Relaxed structures: InMg on amorphous ZrO2

The learned potential PET-MAD made the oxide and the electrode by melting and quenching. DFT then relaxed the atoms toward forces of 0.1 eV/Å.

A periodic stack of oxide and electrode (In25Mg24O84Zr42), relaxed in r2SCAN:
175
Lattice="10.5 0 0 0 10.5 0 0 0 26.1492" pbc="T T T"
Zr 4 10.477 0.375
Zr 7.936 1.842 0.515
O 0.158 5.381 0.484
Zr 3.589 3.38 0.615
O 5.813 6.595 0.803
O 7.292 10.386 0.799
O 7.008 3.693 1.2
Zr 9.672 6.919 1.16
O 1.712 2.77 1.313
O 4.935 8.928 1.323
O 2.126 10.147 1.324
O 9.611 2.857 1.482
O 4.529 1.566 1.733
O 10.126 0.259 1.775
O 2.464 7.43 1.817
O 7.953 8.146 1.759
O 3.924 4.839 1.987
Zr 4.343 7.159 2.245
O 8.671 5.589 2.493
Zr 8.342 9.939 2.546
O 7.633 1.591 2.643
Zr 0.673 1.955 2.852
Zr 8.074 3.654 3.019
O 10.304 7.727 3.042
Zr 1.641 8.846 3.018
Zr 5.627 1.263 3.545
O 6.583 9.98 3.718
O 3.565 8.718 3.761
O 5.988 3.296 3.878
O 1.217 0.285 3.984
Zr 3.675 4.458 3.999
O 2.272 2.949 4.064
O 9.874 3.028 4.051
O 5.104 6.293 4.073
Zr 8.916 6.558 4.297
O 2.45 5.888 4.512
O 9.14 10.062 4.511
O 8.054 4.684 4.82
O 4.064 0.847 4.905
O 7.577 7.691 5.248
O 1.407 8.542 5.335
O 6.804 1.41 5.518
O 10.245 5.915 5.621
Zr 3.557 9.418 5.653
Zr 7.407 9.987 5.706
O 4.273 3.673 5.757
Zr 5.699 6.96 5.865
Zr 0.238 10.317 5.872
Zr 2.716 2.134 6.01
Zr 6.39 3.422 6.022
Zr 9.986 3.741 6.026
O 0.496 1.866 6.191
Zr 1.688 6.453 6.221
O 5.554 9.089 6.152
O 3.704 7.381 6.577
O 2.29 0.134 6.791
O 1.436 4.354 6.769
O 6.302 5.381 6.902
O 9.003 10.017 7.042
O 8.32 3.522 7.103
In 4.633 2.252 8.507
Mg 7.502 4.809 8.507
Mg 2.176 4.152 8.667
Mg 3.839 7.364 8.701
Mg 2.458 0.213 8.897
Mg 9.002 9.258 8.885
In 1.021 7.697 9.2
In 10.095 5.075 10.013
In 6.564 7.921 10.128
In 4.768 5.112 10.312
Mg 5.151 10.436 10.389
Mg 6.006 2.682 11.014
In 0.302 10.287 11.206
In 3.091 8.697 11.3
Mg 0.761 2.745 11.633
Mg 7.474 5.404 11.648
Mg 2.042 5.931 11.633
In 9.572 7.608 11.733
Mg 7.885 10.087 12.049
In 3.612 3.451 12.709
In 8.134 2.624 12.889
In 5.602 7.545 13.014
Mg 2.524 0.635 13.12
In 10.041 4.906 13.17
Mg 5.553 0.978 13.406
In 1.291 8.204 13.813
In 10.021 0.9 14.231
In 6.018 4.446 14.165
In 3.081 5.87 14.483
Mg 8.086 6.684 14.529
Mg 1.377 3.145 14.809
In 3.952 9.152 14.967
In 6.971 9.475 15.08
In 3.939 2.03 15.612
In 9.703 8.767 15.655
In 6.946 1.931 15.787
Mg 1.714 0.109 15.966
In 10.346 5.358 16.064
Mg 5.372 6.808 16.1
In 7.493 4.697 16.949
Mg 1.666 7.516 16.898
In 9.693 2.61 16.967
In 3.039 4.53 17.096
Mg 8.602 7.333 17.921
Mg 4.3 9.459 17.852
Mg 10.097 10.329 17.939
Mg 4.995 2.078 18.358
Mg 1.923 2.159 18.366
Mg 5.346 5.455 18.849
O 1.743 6.874 18.816
O 5.303 0.232 19.11
Zr 0.603 5.143 19.197
O 9.478 6.309 19.547
O 7.795 8.457 19.46
O 5.296 3.574 19.597
O 3.41 8.989 19.611
O 0.878 3.125 19.839
O 10.255 0.086 19.878
O 3.322 1.907 19.889
O 7.627 1.672 20.036
Zr 6.959 10.187 20.168
Zr 9.716 2.098 20.27
Zr 2.804 7.222 20.452
O 4.391 5.959 20.588
Zr 3.887 0.036 20.83
Zr 3.413 3.788 20.755
Zr 6.846 3.422 20.891
O 1.836 5.291 20.992
Zr 8.266 7.084 20.988
O 7.013 5.426 21.146
O 8.991 3.74 21.223
O 1.477 8.193 21.672
Zr 0.232 9.883 21.685
O 6.441 7.79 21.789
O 9.248 8.567 22.038
O 2.065 0.295 22.066
O 5.087 3.895 22.15
O 7.233 10.41 22.166
O 9.763 1.172 22.268
O 3.922 8.899 22.346
Zr 5.513 6.144 22.626
O 2.637 3.241 22.683
O 4.575 1.126 22.798
O 7.331 2.602 22.776
O 8.948 6.262 22.895
O 3.4 6.43 23.133
Zr 5.777 9.285 23.139
Zr 8.711 4.306 23.26
Zr 1.899 5.057 23.557
Zr 2.305 8.329 23.559
Zr 8.273 0.792 23.654
Zr 2.564 1.424 23.666
O 0.134 4.09 23.813
O 0.343 9.492 23.841
Zr 5.467 2.725 23.905
O 6.749 4.909 23.866
O 0.955 6.864 24.039
Zr 9.459 7.87 24.111
O 5.781 7.426 24.245
O 7.871 9.239 24.389
O 2.596 9.898 24.928
O 6.805 1.648 24.961
O 1.173 1.674 25.059
O 5.314 9.807 25.108
O 3.923 1.805 25.266
O 8.618 3.714 25.29
O 2.309 4.264 25.349
O 9.34 0.954 25.402
O 5.056 4.077 25.466
O 8.252 6.774 25.66
Zr 0.234 3.556 25.95
Zr 6.811 5.132 25.944
Zr 0.592 10.351 25.969
Zr 6.631 8.471 26.146
O 10.293 8.46 26.097

A periodic stack of oxide and electrode (In25Mg24O84Zr42), relaxed in r2SCAN:
175
Lattice="10.5 0 0 0 10.5 0 0 0 26.6577" pbc="T T T"
Zr 2.289 5.571 0.017
Zr 6.478 6.261 0.037
Zr 3.521 8.645 0.036
O 4.174 3.127 0.065
Zr 8.373 9.297 0.069
Zr 8.056 2.413 0.182
O 0.861 0.921 0.512
O 4.519 6.575 0.658
O 6.171 1.695 0.841
Zr 2.332 2.339 0.766
O 8.66 0.621 0.972
O 6.591 4.431 1.002
O 2.229 7.354 1.273
O 6.768 9.055 1.327
O 8.063 6.697 1.456
O 2.585 4.253 1.727
O 9.579 8.971 1.85
Zr 5.494 0.073 2.038
Zr 5.063 3.545 1.985
O 3.719 1.386 2.071
O 8.607 2.829 2.129
Zr 8.963 4.91 2.131
O 4.116 9.018 2.163
Zr 10.199 0.621 2.291
O 0.358 5.77 2.29
O 1.208 2.123 2.71
Zr 4.027 6.976 2.717
Zr 0.683 7.824 2.753
Zr 7.706 8.196 3.036
O 1.226 9.883 3.034
O 5.964 7.17 3.233
O 4.633 5.064 3.322
O 5.987 2.449 3.412
Zr 1.413 4.115 3.592
O 6.75 9.994 3.605
O 7.626 4.869 3.699
O 9.983 3.922 3.825
Zr 2.563 0.854 3.854
O 2.371 7.324 3.966
O 9.384 1.053 4.116
O 9.571 7.63 4.09
Zr 8.102 2.792 4.26
O 3.13 2.788 4.378
O 4.252 0.4 4.873
Zr 6.308 5.927 5.019
O 7.225 7.952 5.168
O 1.799 4.951 5.316
Zr 4.952 2.492 5.374
O 6.836 1.456 5.571
O 1.509 0.657 5.653
Zr 6.681 9.996 5.681
O 6.25 4.005 5.849
O 4.59 6.641 5.904
Zr 2.443 6.655 5.979
O 9.094 2.741 6.112
Zr 9.997 0.929 6.215
Zr 9.088 7.585 6.185
O 8.754 9.787 6.253
O 8.012 5.912 6.434
O 0.537 7.33 6.55
Zr 3.293 0.017 6.958
O 5.241 9.553 6.951
O 2.804 8.519 7.097
O 4.281 1.871 7.183
Mg 7.926 4.036 7.157
Mg 4.668 7.801 7.692
Mg 1.121 8.314 8.249
Mg 4.885 2.155 9.076
In 2.978 5.452 9.05
In 0.506 0.728 9.159
In 8.107 2.047 9.343
In 8.814 8.36 9.776
In 3.574 10.149 10.032
In 0.263 5.992 10.102
In 2.041 2.906 10.601
In 5.092 7.28 10.631
In 6.469 10.402 10.661
Mg 7.769 5.568 10.887
In 1.163 9.127 11.202
In 4.918 4.276 11.405
Mg 9.248 0.309 11.815
Mg 2.474 6.456 12.02
In 7.58 2.814 12.122
In 4.173 1.467 12.33
Mg 7.201 8.172 12.435
In 10.386 4.111 12.527
Mg 9.938 7.236 12.625
Mg 4.136 8.996 12.794
In 1.182 1.409 13.355
Mg 2.885 3.882 13.586
Mg 6.567 0.399 13.679
Mg 5.02 6.132 13.786
In 7.896 5.422 13.94
In 1.481 8.82 14.147
Mg 5.787 3.2 14.474
In 8.989 9.346 14.546
Mg 9.025 2.152 14.6
In 0.82 5.788 14.902
Mg 3.594 0.373 15.199
In 6.077 8.527 15.412
Mg 1.43 3.116 15.982
Mg 3.29 7.491 16
In 0.435 0.362 16.199
In 4.045 4.514 16.423
In 6.154 1.162 16.556
In 8.292 6.42 16.685
Mg 0.213 7.901 16.773
Mg 7.138 3.773 17.739
Mg 7.995 9.415 17.74
Mg 5.659 6.596 17.849
In 4.439 9.497 18.074
Mg 1.481 9.892 18.719
Mg 2.853 6.7 19.149
Zr 6.527 1.188 19.543
O 7.757 2.869 19.612
O 8.132 10.394 19.574
O 5.081 6.491 19.816
O 2.836 4.776 20.048
O 5.062 2.498 20.479
Zr 4.719 4.529 20.466
O 0.559 10.063 20.573
O 1.571 6.942 20.677
Zr 5.628 8.328 20.749
O 7.742 8.032 20.804
O 0.32 3.059 20.904
O 5.647 10.392 21.009
O 9.607 5.297 21.152
Zr 8.719 3.326 21.324
Zr 1.137 4.953 21.272
Zr 9.064 9.716 21.258
O 2.882 0.17 21.687
Zr 1.924 8.699 21.719
O 7.153 4.869 21.767
Zr 1.123 1.349 21.901
O 3.939 8.08 21.884
O 9.376 1.24 22.02
Zr 4.506 1.296 22.134
O 2.78 2.676 22.145
Zr 8.336 6.603 22.138
O 9.984 8.031 22.252
O 6.903 2.22 22.397
O 4.615 5.022 22.457
O 6.249 7.497 22.83
O 7.873 9.853 22.984
O 1.155 4.665 23.259
O 0.916 9.941 23.262
O 2.086 7.412 23.406
O 8.737 3.637 23.507
Zr 6.342 3.994 23.512
Zr 4.092 6.742 23.524
O 5.129 0.231 23.843
Zr 8.126 1.284 23.803
O 0.956 2.039 23.79
O 4.626 2.771 23.872
O 9.282 6.314 23.994
Zr 2.624 3.353 24.139
Zr 6.328 9.06 24.219
Zr 0.294 7.837 24.293
Zr 10.076 4.56 24.832
O 3.279 5.313 24.901
O 6.255 5.423 24.898
O 4.621 8.03 24.993
Zr 0.877 0.442 25.149
O 6.862 2.581 25.077
O 9.432 1.685 25.325
O 7.248 0.043 25.412
O 2.797 1.509 25.436
O 9.906 9.304 25.385
Zr 5.065 1.505 25.631
O 7.321 7.883 25.616
O 0.658 6.304 25.693
O 1.961 9.175 25.666
O 1.375 3.762 25.957
O 9.078 4.296 26.601
O 4.678 10.284 26.651

A periodic stack of oxide and electrode (In25Mg24O84Zr42), relaxed in r2SCAN:
175
Lattice="10.5 0 0 0 10.5 0 0 0 26.3545" pbc="T T T"
Zr 4.056 7.173 0.248
Zr 9.1 8.959 0.29
O 3.023 0.318 0.451
Zr 7.323 5.499 0.477
O 5.207 8.876 0.546
Zr 10.255 3.853 0.585
O 9.024 2.051 0.701
O 1.568 2.535 0.697
O 2.373 8.138 0.935
Zr 6.915 2.08 1.092
O 0.413 10.321 1.087
O 5.446 6.136 1.204
O 7.631 7.629 1.177
O 1.223 4.904 1.445
O 10.166 7.648 1.363
O 5.697 0.622 1.729
O 6.499 3.927 1.713
O 8.936 5.011 1.838
O 8.281 10.034 1.82
O 3.674 3.768 1.899
Zr 2.343 9.835 2.108
Zr 1.331 6.728 2.17
Zr 6.348 9.263 2.256
Zr 9.781 1.027 2.498
O 10.384 2.958 2.7
O 3.418 6.545 2.704
Zr 2.045 2.982 2.9
Zr 5.003 5.047 2.869
Zr 8.621 6.971 2.958
O 7.84 1.938 3.082
O 1.336 0.814 3.299
O 4.14 9.446 3.252
Zr 7.932 4.043 3.501
O 6.52 7.758 3.642
O 1.644 8.471 3.632
O 0.069 6.398 3.663
O 3.561 1.886 3.922
O 5.986 3.726 4.206
O 6.556 10.339 4.233
O 1.973 4.25 4.412
O 9.003 8.37 4.434
O 9.576 0.656 4.543
Zr 3.817 7.605 4.485
O 8.235 5.731 4.642
Zr 4.541 0.492 4.799
O 4.737 5.787 4.881
Zr 7.765 1.348 5.149
Zr 0.438 7.595 5.285
Zr 1.008 0.467 5.42
O 8.316 3.286 5.549
Zr 7.16 8.554 5.47
O 5.054 8.668 5.846
O 2.446 7.464 5.9
O 2.939 10.378 5.879
O 5.737 1.741 6.102
Zr 5.261 4.051 6.099
O 0.921 2.235 6.179
Zr 1.463 4.144 6.323
O 0.124 5.761 6.256
O 0.229 9.358 6.422
Zr 8.53 5.355 6.599
O 7.72 10.288 6.622
O 3.417 4.302 6.918
O 8.255 7.425 6.865
Mg 3.4 8.841 7.171
O 6.606 4.899 7.279
Mg 9.143 9.154 7.699
Mg 6.295 0.702 7.951
Mg 3.241 4.778 8.915
In 10.009 4.343 9.259
Mg 6.659 4.722 9.417
In 1.822 2.365 9.556
In 2.349 7.813 9.656
In 4.829 2.51 9.865
In 4.291 10.096 9.903
In 8.103 9.943 10.233
In 8.208 2.393 10.619
In 4.476 6.231 10.997
Mg 6.897 7.601 11.268
Mg 10.262 8.31 11.319
Mg 1.367 5.854 11.398
In 1.665 0.293 11.546
In 8.882 5.75 11.862
In 0.224 3.285 12.034
Mg 3.237 3.515 12.058
In 5.92 10.079 12.27
Mg 3.32 8.587 12.389
In 6.049 2.502 12.528
In 9.367 0.501 12.604
Mg 6.193 5.342 13.208
In 3.25 6.001 13.881
Mg 8.47 3.274 14.026
Mg 8.339 8.54 13.953
Mg 0.811 9.363 14.193
Mg 0.24 6.008 14.329
Mg 1.259 2.359 14.738
Mg 5.395 8.311 14.696
In 4.239 3.068 14.83
In 3.344 0.143 14.944
Mg 6.306 0.742 14.952
In 7.872 6.017 15.477
In 9.452 0.78 15.705
Mg 2.593 7.769 16
In 2.271 4.586 16.389
In 5.064 5.809 16.388
In 9.769 4.164 16.61
In 9.942 7.956 16.579
In 7.515 9.551 17.029
In 7.454 2.477 17.105
Mg 1.35 0.044 17.235
Mg 4.634 9.653 17.375
Mg 4.421 2.323 17.563
Mg 0.996 6.19 18.372
Mg 7.562 6.784 18.355
O 1.223 0.463 19.246
O 4.461 9.366 19.367
O 3.598 2.492 19.495
O 0.967 4.536 19.716
O 8.013 5.429 19.806
O 1.97 7.249 19.79
O 6.249 7.443 19.834
Zr 3.207 0.509 19.901
Zr 2.902 4.224 20.174
O 4.374 5.617 20.221
O 8.1 0.183 20.425
Zr 3.894 7.673 20.377
O 8.964 2.553 20.498
Zr 9.623 4.491 20.536
Zr 6.52 9.449 20.514
Zr 10.172 0.832 20.576
O 5.584 0.705 21.031
Zr 6.396 5.732 21.04
O 2.692 9.496 21.312
O 10.192 6.289 21.424
Zr 0.917 7.821 21.48
O 10.317 9.513 21.507
Zr 7.226 1.837 21.556
O 6.476 3.766 21.583
O 0.994 1.871 21.673
O 5.054 8.401 21.95
O 2.713 4.162 22.144
O 7.534 8.78 22.302
O 2.684 7.219 22.385
O 9.797 4.031 22.617
O 8.835 0.913 22.848
O 5.205 5.881 22.795
O 7.713 5.913 22.907
Zr 1.141 3.161 23.209
Zr 3.425 9.143 23.266
Zr 9.181 9.381 23.318
O 6.891 2.289 23.528
O 0.016 7.785 23.486
Zr 6.361 7.578 23.629
Zr 3.281 5.653 23.743
Zr 9.77 5.863 23.681
Zr 6.337 4.274 23.824
O 1.242 5.143 23.983
O 5.008 9.963 24.164
O 4.438 4.005 24.342
O 1.989 10.071 24.286
O 2.414 2.302 24.625
O 4.064 7.539 24.552
Zr 8.448 1.763 24.774
O 8.134 8.33 24.838
O 10.408 2.552 24.926
O 6.375 6.053 25.115
O 9.75 10.414 25.123
Zr 1.209 0.832 25.647
O 7.439 3.566 25.623
O 9.396 5.356 25.627
O 7.087 0.66 25.813
O 3.163 5.472 25.873
Zr 4.988 0.243 25.992
Zr 3.389 3.397 26.158
O 5.016 2.276 26.269
